Relaxed structures: GaAs0.625Sb0.375/In0.375Al0.125Ga0.5As on In0.375Al0.625As(001)

Each layer is strained to the substrate's lattice, and an alloy is one quasirandom cell.

Bulk In0.375Al0.125Ga0.5As, strained in its (001) plane (2 Al, 16 As, 8 Ga and 6 In atoms), relaxed in r2SCAN+rVV10:
32
Lattice="8.235 0 0 0 8.235 0 0 0 11.6147" pbc="T T T"
In 0.001 4.146 0.671
Ga 4.121 4.158 0.672
In 4.119 8.212 0.68
In 8.233 8.204 0.676
As 2.168 4.215 2.149
As 6.072 4.21 2.151
As 2.057 8.14 2.27
As 6.177 8.139 2.271
In 2.099 2.096 3.679
In 6.138 2.093 3.684
Al 2.09 6.14 3.673
Ga 6.138 6.136 3.679
As -0.001 6.065 5.019
As 4.114 6.17 5.131
As 0.002 2.162 5.196
As 4.118 2.051 5.308
Ga 4.118 4.15 6.585
Ga 8.234 4.157 6.574
In 0.002 8.19 6.581
Ga 4.12 8.192 6.598
As 2.059 4.13 7.962
As 6.175 4.135 7.96
As 2.165 8.224 8.07
As 6.076 8.224 8.067
Al 2.089 2.091 9.389
Ga 6.14 2.096 9.389
Ga 2.094 6.142 9.378
Ga 6.143 6.145 9.382
As 8.234 2.058 10.712
As 0.001 6.176 10.668
As 4.114 2.169 10.827
As 4.118 6.08 10.782

A superlattice of the two layers (3 Al, 41 As, 34 Ga, 11 In and 7 Sb atoms), relaxed in r2SCAN:
96
Lattice="8.235 0 0 0 8.235 0 0 0 34.8832" pbc="T T T"
Ga 8.234 4.132 0.843
Ga 4.119 8.185 0.842
Ga 8.234 8.214 0.77
Ga 4.119 4.16 0.886
As 2.041 4.128 2.245
As 6.195 4.127 2.246
As 2.034 8.215 2.177
As 6.201 8.217 2.179
Ga 2.05 2.026 3.59
Ga 6.186 2.026 3.591
Ga 1.977 6.201 3.583
Ga 6.26 6.201 3.583
As 0.001 2.023 4.984
As 4.118 2.003 4.983
As 0.001 6.218 5.022
Sb 4.118 6.203 5.071
Ga 0.001 4.112 6.298
Ga 4.118 3.974 6.415
Ga 0.001 0.017 6.465
Ga 4.118 0.114 6.574
As 2.025 0.052 7.919
As 6.212 0.052 7.919
Sb 2.021 4.084 7.927
Sb 6.216 4.084 7.926
Ga 2.056 6.289 9.34
Ga 6.181 6.289 9.34
Ga 1.946 1.964 9.457
Ga 6.291 1.963 9.457
As 0.001 2.007 10.942
Sb 4.119 2.021 10.92
Sb 0.001 6.221 10.937
Sb 4.119 6.223 10.931
Ga 0.001 4.006 12.367
Ga 0.001 0.108 12.482
Ga 4.119 4.109 12.466
Ga 4.119 0.017 12.554
As 2.027 4.074 13.803
As 6.21 4.075 13.803
As 2.045 0.051 13.89
As 6.193 0.051 13.89
Ga 1.964 6.157 15.141
Ga 6.273 6.157 15.143
Ga 2.073 2.091 15.311
Ga 6.165 2.091 15.311
Sb 4.118 6.11 16.608
As 0.002 6.166 16.57
As 0.001 2.067 16.66
As 4.12 2.157 16.74
Ga 4.119 4.1 18.244
In 0.002 4.151 18.222
In 0 8.197 18.207
In 4.117 0.048 18.287
As 2.162 4.204 19.714
As 6.078 4.196 19.714
As 2.037 8.139 19.839
As 6.197 8.138 19.838
Al 2.09 6.134 21.234
Ga 6.133 6.129 21.24
In 2.079 2.093 21.255
In 6.155 2.088 21.259
As 8.233 6.058 22.582
As 4.11 6.166 22.695
As 0.001 2.159 22.788
As 4.117 2.046 22.864
Ga 4.117 4.142 24.147
Ga 8.233 4.16 24.151
In 0.002 8.178 24.154
Ga 4.118 8.19 24.164
As 2.062 4.128 25.53
As 6.17 4.133 25.528
As 2.166 8.22 25.64
As 6.072 8.22 25.635
Ga 2.095 6.138 26.947
Al 2.089 2.09 26.958
Ga 6.135 2.095 26.957
Ga 6.139 6.141 26.952
As 0 6.173 28.233
As 8.232 2.057 28.274
As 4.111 2.174 28.402
As 4.116 6.073 28.354
In -0.001 4.143 29.85
Ga 4.12 4.161 29.875
In 4.118 8.21 29.855
In 8.232 8.204 29.853
As 2.151 4.217 31.345
As 6.086 4.213 31.346
As 2.059 8.136 31.442
As 6.173 8.135 31.443
In 2.092 2.086 32.856
In 6.142 2.083 32.859
Ga 6.161 6.146 32.871
Al 2.074 6.15 32.861
As 0.003 6.142 34.253
As 4.114 6.159 34.287
As 0 2.081 34.387
As 4.116 2.068 34.478
